Relaxed structures from a DFT study of HCl adsorbed on GaN(0001), with H on three in four of the top Ga atoms

They can include metastable forms and reference structures, such as a clean host or a free molecule. Learned potentials proposed many of the starting structures, and made any amorphous part.

A slab (ClGa48H19N48), relaxed in r2SCAN+rVV10 with the first 57 atoms held:
116
Lattice="11.0056 0 0 -5.5028 9.5311 0 0 0 28" pbc="T T F"
H 1.828 0.011 5
H -0.904 1.589 5
H 1.828 3.166 5
H 7.331 3.188 5
H 4.598 4.766 5
H 7.331 6.343 5
H 1.828 6.365 5
H -0.904 7.943 5
H 1.828 9.52 5
N 7.339 0.003 6.02
N 4.586 1.589 5.953
N 10.085 1.589 6.02
N 1.836 3.18 6.02
N 7.339 3.174 6.02
N -0.917 4.766 5.953
N 4.582 4.766 6.02
N -3.667 6.357 6.02
N 1.836 6.351 6.02
N -0.921 7.943 6.02
N 4.586 7.943 5.953
N -3.667 9.528 6.02
Ga 3.708 0.068 6.603
Ga 0.917 1.589 6.64
Ga 6.341 1.589 6.603
Ga 3.708 3.109 6.603
Ga -1.795 3.245 6.603
Ga 0.839 4.766 6.603
Ga 6.42 4.766 6.64
Ga -1.795 6.286 6.603
Ga 3.708 6.422 6.603
Ga 0.917 7.943 6.64
Ga 6.341 7.943 6.603
Ga 3.708 9.463 6.603
N 3.668 0 8.559
N 9.171 0 8.559
N 0.917 1.589 8.559
N 6.42 1.589 8.559
N -1.834 3.177 8.559
N 3.668 3.177 8.559
N 0.917 4.766 8.559
N 6.42 4.766 8.559
N -1.834 6.354 8.559
N 3.668 6.354 8.559
N -4.586 7.943 8.559
N 0.917 7.943 8.559
Ga 1.834 0 9.197
Ga 7.337 0 9.197
Ga -0.917 1.589 9.197
Ga 4.586 1.589 9.197
Ga 1.834 3.177 9.197
Ga 7.337 3.177 9.197
Ga -0.917 4.766 9.197
Ga 4.586 4.766 9.197
Ga -3.668 6.354 9.197
Ga 1.834 6.354 9.197
Ga -0.917 7.943 9.197
Ga 4.586 7.943 9.197
N 10.085 1.583 11.133
N 1.83 3.175 11.13
N 7.331 3.185 11.13
N 4.59 4.776 11.134
N 7.333 6.345 11.131
N 1.839 6.362 11.136
N -0.905 7.941 11.134
N 4.578 7.941 11.143
N 1.839 9.522 11.134
N 1.826 0 11.154
N 4.589 1.593 11.163
N -0.915 4.766 11.161
Ga -1.828 9.509 11.742
Ga 0.898 1.609 11.791
Ga 6.461 1.584 11.772
Ga 3.657 3.213 11.771
Ga 9.153 3.154 11.773
Ga 0.948 4.775 11.777
Ga 6.415 4.764 11.83
Ga -1.849 6.376 11.774
Ga 3.666 6.354 11.823
Ga 0.93 7.941 11.832
Ga 6.403 7.913 11.774
Ga 3.666 9.529 11.82
N 9.165 0.013 13.745
N 0.902 1.599 13.734
N 6.446 1.593 13.725
N 3.65 3.2 13.724
N 9.153 3.16 13.726
N 0.944 4.753 13.736
N 6.418 4.772 13.74
N -1.833 6.375 13.727
N 0.919 7.942 13.742
N 6.425 7.915 13.728
N -1.831 9.517 13.748
N 3.664 6.348 13.751
Ga 4.602 1.616 14.002
Ga -0.913 4.759 14.008
Ga -3.697 9.526 14.113
Ga 4.565 7.945 14.373
Ga 10.068 1.581 14.501
Ga 1.833 3.167 14.493
Ga 7.321 3.204 14.492
Ga 4.601 4.786 14.501
Ga 7.339 6.324 14.496
Ga 1.842 6.37 14.501
Ga -0.871 7.918 14.499
Ga 1.836 9.515 14.5
H 7.27 0.044 16.041
H -0.884 1.689 16.04
H 1.857 3.112 16.04
H 7.346 3.164 16.037
H 4.577 4.677 16.041
H 1.771 6.313 16.044
H -3.575 6.354 16.037
H -0.968 7.971 16.043
H 2.088 0.128 16.244
H -4.072 9.272 16.3
Cl 4.726 8.022 16.551

A slab (ClGa48H19N48), relaxed in r2SCAN+rVV10 with the first 57 atoms held:
116
Lattice="11.0056 0 0 -5.5028 9.5311 0 0 0 28" pbc="T T F"
H 1.828 0.011 5
H -0.904 1.589 5
H 1.828 3.166 5
H 7.331 3.188 5
H 4.598 4.766 5
H 7.331 6.343 5
H 1.828 6.365 5
H -0.904 7.943 5
H 1.828 9.52 5
N 7.339 0.003 6.02
N 4.586 1.589 5.953
N 10.085 1.589 6.02
N 1.836 3.18 6.02
N 7.339 3.174 6.02
N -0.917 4.766 5.953
N 4.582 4.766 6.02
N -3.667 6.357 6.02
N 1.836 6.351 6.02
N -0.921 7.943 6.02
N 4.586 7.943 5.953
N -3.667 9.528 6.02
Ga 3.708 0.068 6.603
Ga 0.917 1.589 6.64
Ga 6.341 1.589 6.603
Ga 3.708 3.109 6.603
Ga -1.795 3.245 6.603
Ga 0.839 4.766 6.603
Ga 6.42 4.766 6.64
Ga -1.795 6.286 6.603
Ga 3.708 6.422 6.603
Ga 0.917 7.943 6.64
Ga 6.341 7.943 6.603
Ga 3.708 9.463 6.603
N 3.668 0 8.559
N 9.171 0 8.559
N 0.917 1.589 8.559
N 6.42 1.589 8.559
N -1.834 3.177 8.559
N 3.668 3.177 8.559
N 0.917 4.766 8.559
N 6.42 4.766 8.559
N -1.834 6.354 8.559
N 3.668 6.354 8.559
N -4.586 7.943 8.559
N 0.917 7.943 8.559
Ga 1.834 0 9.197
Ga 7.337 0 9.197
Ga -0.917 1.589 9.197
Ga 4.586 1.589 9.197
Ga 1.834 3.177 9.197
Ga 7.337 3.177 9.197
Ga -0.917 4.766 9.197
Ga 4.586 4.766 9.197
Ga -3.668 6.354 9.197
Ga 1.834 6.354 9.197
Ga -0.917 7.943 9.197
Ga 4.586 7.943 9.197
N 1.827 0.01 11.134
N -0.913 1.597 11.136
N 1.823 3.177 11.134
N 7.343 3.186 11.134
N -0.915 4.759 11.143
N 4.595 4.765 11.13
N 1.831 6.349 11.133
N 7.331 6.346 11.131
N 1.834 9.527 11.131
N 4.587 1.594 11.163
N -0.913 7.936 11.154
N 4.585 7.945 11.161
Ga -1.856 9.525 11.742
Ga 9.164 0.032 11.777
Ga 0.91 1.599 11.831
Ga 6.457 1.597 11.771
Ga -1.833 3.175 11.823
Ga 3.644 3.21 11.772
Ga 0.916 4.763 11.82
Ga 6.421 4.761 11.83
Ga -1.851 6.325 11.774
Ga 3.657 6.327 11.773
Ga -4.56 7.941 11.773
Ga 0.944 7.936 11.791
N 9.146 0.017 13.736
N 0.915 1.591 13.742
N 6.449 1.584 13.724
N 3.659 3.202 13.725
N 0.932 4.767 13.745
N 6.426 4.767 13.74
N -1.862 6.344 13.727
N 3.663 6.33 13.725
N 0.932 7.935 13.735
N -4.568 7.955 13.727
N -1.849 9.528 13.748
N 9.168 3.171 13.751
Ga 4.601 1.616 14.002
Ga 4.578 7.943 14.008
Ga -0.909 7.915 14.114
Ga -0.906 4.75 14.373
Ga 1.79 0.028 14.498
Ga -0.907 1.603 14.501
Ga 1.819 3.17 14.499
Ga 7.347 3.2 14.501
Ga 4.617 4.765 14.492
Ga 1.838 6.333 14.502
Ga 7.31 6.341 14.496
Ga 1.826 9.526 14.493
H 10.084 1.514 16.044
H 1.905 3.142 16.041
H 7.265 3.125 16.041
H 4.569 4.767 16.037
H 1.906 6.433 16.04
H 7.289 6.436 16.036
H -3.62 9.501 16.042
H 1.768 9.519 16.04
H -0.966 8.231 16.242
H -0.957 7.468 16.302
Cl -0.92 4.93 16.551

A slab (ClGa48H19N48), relaxed in r2SCAN+rVV10 with the first 57 atoms held:
116
Lattice="11.0056 0 0 -5.5028 9.5311 0 0 0 28" pbc="T T F"
H 1.828 0.011 5
H -0.904 1.589 5
H 1.828 3.166 5
H 7.331 3.188 5
H 4.598 4.766 5
H 7.331 6.343 5
H 1.828 6.365 5
H -0.904 7.943 5
H 1.828 9.52 5
N 7.339 0.003 6.02
N 4.586 1.589 5.953
N 10.085 1.589 6.02
N 1.836 3.18 6.02
N 7.339 3.174 6.02
N -0.917 4.766 5.953
N 4.582 4.766 6.02
N -3.667 6.357 6.02
N 1.836 6.351 6.02
N -0.921 7.943 6.02
N 4.586 7.943 5.953
N -3.667 9.528 6.02
Ga 3.708 0.068 6.603
Ga 0.917 1.589 6.64
Ga 6.341 1.589 6.603
Ga 3.708 3.109 6.603
Ga -1.795 3.245 6.603
Ga 0.839 4.766 6.603
Ga 6.42 4.766 6.64
Ga -1.795 6.286 6.603
Ga 3.708 6.422 6.603
Ga 0.917 7.943 6.64
Ga 6.341 7.943 6.603
Ga 3.708 9.463 6.603
N 3.668 0 8.559
N 9.171 0 8.559
N 0.917 1.589 8.559
N 6.42 1.589 8.559
N -1.834 3.177 8.559
N 3.668 3.177 8.559
N 0.917 4.766 8.559
N 6.42 4.766 8.559
N -1.834 6.354 8.559
N 3.668 6.354 8.559
N -4.586 7.943 8.559
N 0.917 7.943 8.559
Ga 1.834 0 9.197
Ga 7.337 0 9.197
Ga -0.917 1.589 9.197
Ga 4.586 1.589 9.197
Ga 1.834 3.177 9.197
Ga 7.337 3.177 9.197
Ga -0.917 4.766 9.197
Ga 4.586 4.766 9.197
Ga -3.668 6.354 9.197
Ga 1.834 6.354 9.197
Ga -0.917 7.943 9.197
Ga 4.586 7.943 9.197
N 1.83 0.002 11.13
N -0.92 1.594 11.133
N 7.342 3.187 11.134
N -0.925 4.767 11.143
N 4.598 4.767 11.134
N -3.664 6.347 11.136
N 1.83 6.364 11.131
N -0.913 7.933 11.134
N 1.828 9.523 11.13
N 4.589 1.585 11.163
N 1.826 3.177 11.154
N 4.588 7.943 11.161
Ga 3.674 3.199 11.742
Ga 9.153 0.024 11.773
Ga 0.898 1.568 11.791
Ga 6.461 1.593 11.772
Ga 9.169 3.18 11.82
Ga 0.9 4.795 11.774
Ga 6.432 4.767 11.832
Ga 3.654 6.333 11.773
Ga -1.837 6.355 11.823
Ga -4.554 7.933 11.777
Ga 0.912 7.944 11.83
Ga -1.846 9.495 11.771
N 9.153 0.017 13.725
N 0.903 1.579 13.735
N 6.446 1.585 13.725
N 3.672 3.191 13.748
N 9.165 3.164 13.745
N 0.922 4.795 13.728
N 6.422 4.766 13.742
N 3.67 6.333 13.727
N 0.915 7.937 13.74
N -4.559 7.956 13.736
N -1.853 9.508 13.723
N -1.839 6.361 13.751
Ga 4.602 1.562 14.002
Ga 4.59 7.949 14.008
Ga 1.805 3.183 14.113
Ga -0.938 4.764 14.374
Ga 1.834 0.01 14.493
Ga 10.068 1.596 14.501
Ga 7.338 3.194 14.499
Ga 4.632 4.79 14.499
Ga 7.345 6.338 14.501
Ga 1.836 6.384 14.496
Ga -0.902 7.923 14.501
Ga 1.818 9.504 14.492
H 7.346 0.014 16.037
H 1.857 0.064 16.04
H 10.121 1.488 16.04
H 7.271 3.133 16.041
H 4.534 4.738 16.043
H 1.929 6.355 16.037
H 7.273 6.396 16.044
H -0.927 8.032 16.041
H 2.098 3.063 16.244
H 1.431 3.433 16.301
Cl -0.776 4.686 16.551

A slab (ClGa48H19N48), relaxed in r2SCAN+rVV10 with the first 57 atoms held:
116
Lattice="11.0056 0 0 -5.5028 9.5311 0 0 0 28" pbc="T T F"
H 1.828 0.011 5
H -0.904 1.589 5
H 1.828 3.166 5
H 7.331 3.188 5
H 4.598 4.766 5
H 7.331 6.343 5
H 1.828 6.365 5
H -0.904 7.943 5
H 1.828 9.52 5
N 7.339 0.003 6.02
N 4.586 1.589 5.953
N 10.085 1.589 6.02
N 1.836 3.18 6.02
N 7.339 3.174 6.02
N -0.917 4.766 5.953
N 4.582 4.766 6.02
N -3.667 6.357 6.02
N 1.836 6.351 6.02
N -0.921 7.943 6.02
N 4.586 7.943 5.953
N -3.667 9.528 6.02
Ga 3.708 0.068 6.603
Ga 0.917 1.589 6.64
Ga 6.341 1.589 6.603
Ga 3.708 3.109 6.603
Ga -1.795 3.245 6.603
Ga 0.839 4.766 6.603
Ga 6.42 4.766 6.64
Ga -1.795 6.286 6.603
Ga 3.708 6.422 6.603
Ga 0.917 7.943 6.64
Ga 6.341 7.943 6.603
Ga 3.708 9.463 6.603
N 3.668 0 8.559
N 9.171 0 8.559
N 0.917 1.589 8.559
N 6.42 1.589 8.559
N -1.834 3.177 8.559
N 3.668 3.177 8.559
N 0.917 4.766 8.559
N 6.42 4.766 8.559
N -1.834 6.354 8.559
N 3.668 6.354 8.559
N -4.586 7.943 8.559
N 0.917 7.943 8.559
Ga 1.834 0 9.197
Ga 7.337 0 9.197
Ga -0.917 1.589 9.197
Ga 4.586 1.589 9.197
Ga 1.834 3.177 9.197
Ga 7.337 3.177 9.197
Ga -0.917 4.766 9.197
Ga 4.586 4.766 9.197
Ga -3.668 6.354 9.197
Ga 1.834 6.354 9.197
Ga -0.917 7.943 9.197
Ga 4.586 7.943 9.197
N 1.831 0.006 11.133
N -0.91 1.589 11.133
N 1.831 3.171 11.133
N 7.333 3.183 11.133
N 4.593 4.766 11.133
N 7.334 6.348 11.133
N 1.831 6.36 11.133
N -0.91 7.943 11.133
N 1.83 9.525 11.133
N 4.585 1.589 11.163
N -0.917 4.766 11.162
N 4.586 7.942 11.162
Ga 9.158 0.022 11.775
Ga 0.919 1.589 11.826
Ga 6.447 1.589 11.778
Ga 3.655 3.201 11.779
Ga 9.158 3.155 11.774
Ga 0.945 4.766 11.778
Ga 6.42 4.766 11.829
Ga 3.655 6.33 11.778
Ga -1.848 6.378 11.778
Ga -4.558 7.942 11.778
Ga 0.917 7.943 11.829
Ga -1.847 9.508 11.779
N 9.159 0.02 13.734
N 0.918 1.589 13.736
N 6.444 1.589 13.736
N 3.656 3.198 13.737
N 9.16 3.158 13.734
N 0.942 4.766 13.736
N 6.42 4.765 13.737
N 3.656 6.333 13.736
N -1.847 6.376 13.736
N -4.561 7.942 13.736
N 0.917 7.943 13.737
N -1.847 9.51 13.737
Ga 4.585 1.589 14.016
Ga -0.916 4.768 14.013
Ga 4.587 7.941 14.013
Ga 1.822 0.02 14.496
Ga -0.894 1.589 14.467
Ga 1.822 3.158 14.495
Ga 7.323 3.198 14.494
Ga 4.61 4.766 14.496
Ga 7.325 6.332 14.496
Ga 1.822 6.376 14.496
Ga -0.893 7.943 14.496
Ga 1.82 9.51 14.495
H 7.354 0.012 16.04
H 10.082 1.588 16.024
H 1.829 3.18 16.042
H 7.355 3.164 16.04
H 4.579 4.765 16.042
H 1.838 6.348 16.042
H -3.665 6.359 16.042
H -0.924 7.943 16.042
H -3.673 9.529 16.042
H 9.121 1.59 17.545
Cl 8.611 1.601 18.729

A slab (ClGa48H19N48), relaxed in r2SCAN+rVV10 with the first 57 atoms held:
116
Lattice="11.0056 0 0 -5.5028 9.5311 0 0 0 28" pbc="T T F"
H 1.828 0.011 5
H -0.904 1.589 5
H 1.828 3.166 5
H 7.331 3.188 5
H 4.598 4.766 5
H 7.331 6.343 5
H 1.828 6.365 5
H -0.904 7.943 5
H 1.828 9.52 5
N 7.339 0.003 6.02
N 4.586 1.589 5.953
N 10.085 1.589 6.02
N 1.836 3.18 6.02
N 7.339 3.174 6.02
N -0.917 4.766 5.953
N 4.582 4.766 6.02
N -3.667 6.357 6.02
N 1.836 6.351 6.02
N -0.921 7.943 6.02
N 4.586 7.943 5.953
N -3.667 9.528 6.02
Ga 3.708 0.068 6.603
Ga 0.917 1.589 6.64
Ga 6.341 1.589 6.603
Ga 3.708 3.109 6.603
Ga -1.795 3.245 6.603
Ga 0.839 4.766 6.603
Ga 6.42 4.766 6.64
Ga -1.795 6.286 6.603
Ga 3.708 6.422 6.603
Ga 0.917 7.943 6.64
Ga 6.341 7.943 6.603
Ga 3.708 9.463 6.603
N 3.668 0 8.559
N 9.171 0 8.559
N 0.917 1.589 8.559
N 6.42 1.589 8.559
N -1.834 3.177 8.559
N 3.668 3.177 8.559
N 0.917 4.766 8.559
N 6.42 4.766 8.559
N -1.834 6.354 8.559
N 3.668 6.354 8.559
N -4.586 7.943 8.559
N 0.917 7.943 8.559
Ga 1.834 0 9.197
Ga 7.337 0 9.197
Ga -0.917 1.589 9.197
Ga 4.586 1.589 9.197
Ga 1.834 3.177 9.197
Ga 7.337 3.177 9.197
Ga -0.917 4.766 9.197
Ga 4.586 4.766 9.197
Ga -3.668 6.354 9.197
Ga 1.834 6.354 9.197
Ga -0.917 7.943 9.197
Ga 4.586 7.943 9.197
N 7.326 0.001 11.134
N -0.914 1.591 11.131
N 4.59 1.595 11.143
N 1.84 3.177 11.133
N 7.328 3.177 11.136
N 4.591 4.757 11.134
N 7.332 6.343 11.134
N 1.83 6.363 11.13
N -0.907 7.942 11.131
N 1.838 0.007 11.154
N -0.918 4.764 11.161
N 4.58 7.942 11.163
Ga -4.57 7.927 11.742
Ga 3.702 0 11.774
Ga 9.146 0.028 11.771
Ga 0.909 1.616 11.791
Ga 6.421 1.591 11.823
Ga 3.672 3.179 11.82
Ga 9.147 3.155 11.777
Ga 0.947 4.77 11.773
Ga 6.415 4.754 11.832
Ga 3.652 6.317 11.772
Ga -1.846 6.378 11.774
Ga 0.921 7.947 11.83
N 9.16 0.028 13.724
N 0.915 1.607 13.735
N 9.169 3.147 13.736
N 3.66 3.19 13.745
N 0.941 4.774 13.726
N 6.419 4.764 13.742
N 3.652 6.334 13.725
N -1.854 6.364 13.727
N -4.575 7.933 13.748
N 0.913 7.947 13.74
N -1.812 9.513 13.728
N 6.427 1.59 13.751
Ga -0.914 4.759 14.008
Ga 4.554 7.943 14.002
Ga 1.854 0.023 14.113
Ga 4.594 1.607 14.373
Ga -0.909 1.585 14.493
Ga 1.851 3.191 14.502
Ga 7.319 3.179 14.501
Ga 4.599 4.756 14.499
Ga 7.335 6.303 14.499
Ga 1.819 6.382 14.492
Ga -0.892 7.927 14.496
Ga 1.809 9.528 14.501
H -0.875 1.538 16.04
H 1.731 3.2 16.04
H 7.404 3.211 16.044
H 4.581 4.844 16.041
H 1.841 6.34 16.037
H -3.668 6.413 16.043
H -0.964 7.861 16.037
H 1.915 9.496 16.041
H -3.914 9.367 16.248
H 2.249 0.218 16.307
Cl 4.441 1.506 16.551

A slab (ClGa48H19N48), relaxed in r2SCAN+rVV10 with the first 57 atoms held:
116
Lattice="11.0056 0 0 -5.5028 9.5311 0 0 0 28" pbc="T T F"
H 1.828 0.011 5
H -0.904 1.589 5
H 1.828 3.166 5
H 7.331 3.188 5
H 4.598 4.766 5
H 7.331 6.343 5
H 1.828 6.365 5
H -0.904 7.943 5
H 1.828 9.52 5
N 7.339 0.003 6.02
N 4.586 1.589 5.953
N 10.085 1.589 6.02
N 1.836 3.18 6.02
N 7.339 3.174 6.02
N -0.917 4.766 5.953
N 4.582 4.766 6.02
N -3.667 6.357 6.02
N 1.836 6.351 6.02
N -0.921 7.943 6.02
N 4.586 7.943 5.953
N -3.667 9.528 6.02
Ga 3.708 0.068 6.603
Ga 0.917 1.589 6.64
Ga 6.341 1.589 6.603
Ga 3.708 3.109 6.603
Ga -1.795 3.245 6.603
Ga 0.839 4.766 6.603
Ga 6.42 4.766 6.64
Ga -1.795 6.286 6.603
Ga 3.708 6.422 6.603
Ga 0.917 7.943 6.64
Ga 6.341 7.943 6.603
Ga 3.708 9.463 6.603
N 3.668 0 8.559
N 9.171 0 8.559
N 0.917 1.589 8.559
N 6.42 1.589 8.559
N -1.834 3.177 8.559
N 3.668 3.177 8.559
N 0.917 4.766 8.559
N 6.42 4.766 8.559
N -1.834 6.354 8.559
N 3.668 6.354 8.559
N -4.586 7.943 8.559
N 0.917 7.943 8.559
Ga 1.834 0 9.197
Ga 7.337 0 9.197
Ga -0.917 1.589 9.197
Ga 4.586 1.589 9.197
Ga 1.834 3.177 9.197
Ga 7.337 3.177 9.197
Ga -0.917 4.766 9.197
Ga 4.586 4.766 9.197
Ga -3.668 6.354 9.197
Ga 1.834 6.354 9.197
Ga -0.917 7.943 9.197
Ga 4.586 7.943 9.197
N 1.831 0.006 11.133
N -0.91 1.589 11.133
N 1.831 3.171 11.133
N 7.333 3.183 11.133
N 4.593 4.766 11.133
N 7.334 6.348 11.133
N 1.831 6.36 11.133
N -0.91 7.943 11.133
N 1.831 9.525 11.133
N 4.586 1.589 11.163
N -0.917 4.766 11.163
N 4.586 7.943 11.163
Ga 9.158 0.024 11.777
Ga 0.917 1.589 11.827
Ga 6.447 1.589 11.777
Ga 3.655 3.201 11.778
Ga 9.158 3.154 11.777
Ga 0.944 4.766 11.778
Ga 6.42 4.766 11.828
Ga 3.655 6.331 11.778
Ga -1.848 6.378 11.778
Ga -4.558 7.943 11.778
Ga 0.917 7.942 11.827
Ga -1.848 9.508 11.778
N 9.159 0.021 13.736
N 0.917 1.588 13.735
N 6.444 1.589 13.735
N 3.656 3.198 13.736
N 9.159 3.156 13.735
N 0.942 4.766 13.736
N 6.42 4.765 13.736
N 3.657 6.333 13.736
N -1.847 6.375 13.736
N -4.561 7.943 13.736
N 0.917 7.942 13.735
N -1.847 9.51 13.736
Ga 4.586 1.589 14.012
Ga -0.917 4.766 14.012
Ga 4.586 7.943 14.013
Ga 1.821 0.022 14.493
Ga -0.892 1.589 14.491
Ga 1.822 3.156 14.493
Ga 7.325 3.197 14.492
Ga 4.611 4.765 14.493
Ga 7.325 6.332 14.493
Ga 1.822 6.376 14.493
Ga -0.892 7.943 14.493
Ga 1.821 9.51 14.492
H -0.917 1.592 16.038
H 1.835 3.181 16.04
H 7.341 3.172 16.039
H 4.58 4.765 16.04
H -3.665 6.358 16.04
H 1.837 6.351 16.04
H -0.921 7.943 16.04
H -3.667 9.528 16.04
H 1.829 9.53 16.037
Cl 8.421 1.235 18.866
H 8.44 0.908 20.103

A slab (ClGa48H19N48), relaxed in r2SCAN+rVV10 with the first 57 atoms held:
116
Lattice="11.0056 0 0 -5.5028 9.5311 0 0 0 28" pbc="T T F"
H 1.828 0.011 5
H -0.904 1.589 5
H 1.828 3.166 5
H 7.331 3.188 5
H 4.598 4.766 5
H 7.331 6.343 5
H 1.828 6.365 5
H -0.904 7.943 5
H 1.828 9.52 5
N 7.339 0.003 6.02
N 4.586 1.589 5.953
N 10.085 1.589 6.02
N 1.836 3.18 6.02
N 7.339 3.174 6.02
N -0.917 4.766 5.953
N 4.582 4.766 6.02
N -3.667 6.357 6.02
N 1.836 6.351 6.02
N -0.921 7.943 6.02
N 4.586 7.943 5.953
N -3.667 9.528 6.02
Ga 3.708 0.068 6.603
Ga 0.917 1.589 6.64
Ga 6.341 1.589 6.603
Ga 3.708 3.109 6.603
Ga -1.795 3.245 6.603
Ga 0.839 4.766 6.603
Ga 6.42 4.766 6.64
Ga -1.795 6.286 6.603
Ga 3.708 6.422 6.603
Ga 0.917 7.943 6.64
Ga 6.341 7.943 6.603
Ga 3.708 9.463 6.603
N 3.668 0 8.559
N 9.171 0 8.559
N 0.917 1.589 8.559
N 6.42 1.589 8.559
N -1.834 3.177 8.559
N 3.668 3.177 8.559
N 0.917 4.766 8.559
N 6.42 4.766 8.559
N -1.834 6.354 8.559
N 3.668 6.354 8.559
N -4.586 7.943 8.559
N 0.917 7.943 8.559
Ga 1.834 0 9.197
Ga 7.337 0 9.197
Ga -0.917 1.589 9.197
Ga 4.586 1.589 9.197
Ga 1.834 3.177 9.197
Ga 7.337 3.177 9.197
Ga -0.917 4.766 9.197
Ga 4.586 4.766 9.197
Ga -3.668 6.354 9.197
Ga 1.834 6.354 9.197
Ga -0.917 7.943 9.197
Ga 4.586 7.943 9.197
N 1.823 0 11.134
N -0.913 1.581 11.136
N 1.827 3.167 11.134
N 7.337 3.181 11.131
N -3.672 6.359 11.133
N 1.828 6.362 11.131
N -0.907 7.944 11.13
N 4.588 7.95 11.143
N 1.841 9.522 11.134
N 4.587 1.584 11.163
N -0.918 4.764 11.161
N 4.59 4.773 11.154
Ga 3.647 3.183 11.742
Ga 9.172 0.002 11.823
Ga 0.91 1.579 11.832
Ga 6.457 1.58 11.771
Ga 9.164 3.145 11.777
Ga 0.943 4.768 11.773
Ga 6.447 4.772 11.791
Ga -1.846 6.382 11.773
Ga 3.651 6.384 11.774
Ga -4.586 7.946 11.82
Ga 0.919 7.948 11.83
Ga -1.858 9.498 11.772
N 0.916 1.587 13.742
N 6.449 1.593 13.724
N 3.655 3.181 13.748
N 9.146 3.16 13.736
N 0.935 4.754 13.727
N 6.436 4.773 13.735
N -1.84 6.379 13.726
N 3.641 6.364 13.727
N -4.571 7.942 13.745
N 0.923 7.941 13.74
N -1.844 9.506 13.725
N 9.168 0.007 13.751
Ga 4.601 1.561 14.002
Ga -0.924 4.766 14.008
Ga 4.595 4.794 14.114
Ga 4.598 7.959 14.373
Ga 1.819 0.007 14.499
Ga -0.907 1.574 14.501
Ga 1.79 3.149 14.498
Ga 7.329 3.183 14.493
Ga -3.665 6.376 14.501
Ga 1.808 6.368 14.496
Ga -0.885 7.943 14.492
Ga 1.844 9.508 14.501
H 1.905 0.034 16.041
H 7.265 0.053 16.041
H -0.921 1.664 16.044
H 1.885 3.208 16.043
H 7.27 3.19 16.04
H -3.598 6.276 16.04
H 1.788 6.273 16.037
H -0.933 7.942 16.037
H 4.558 4.474 16.24
H 4.562 5.236 16.301
Cl 4.584 7.776 16.551
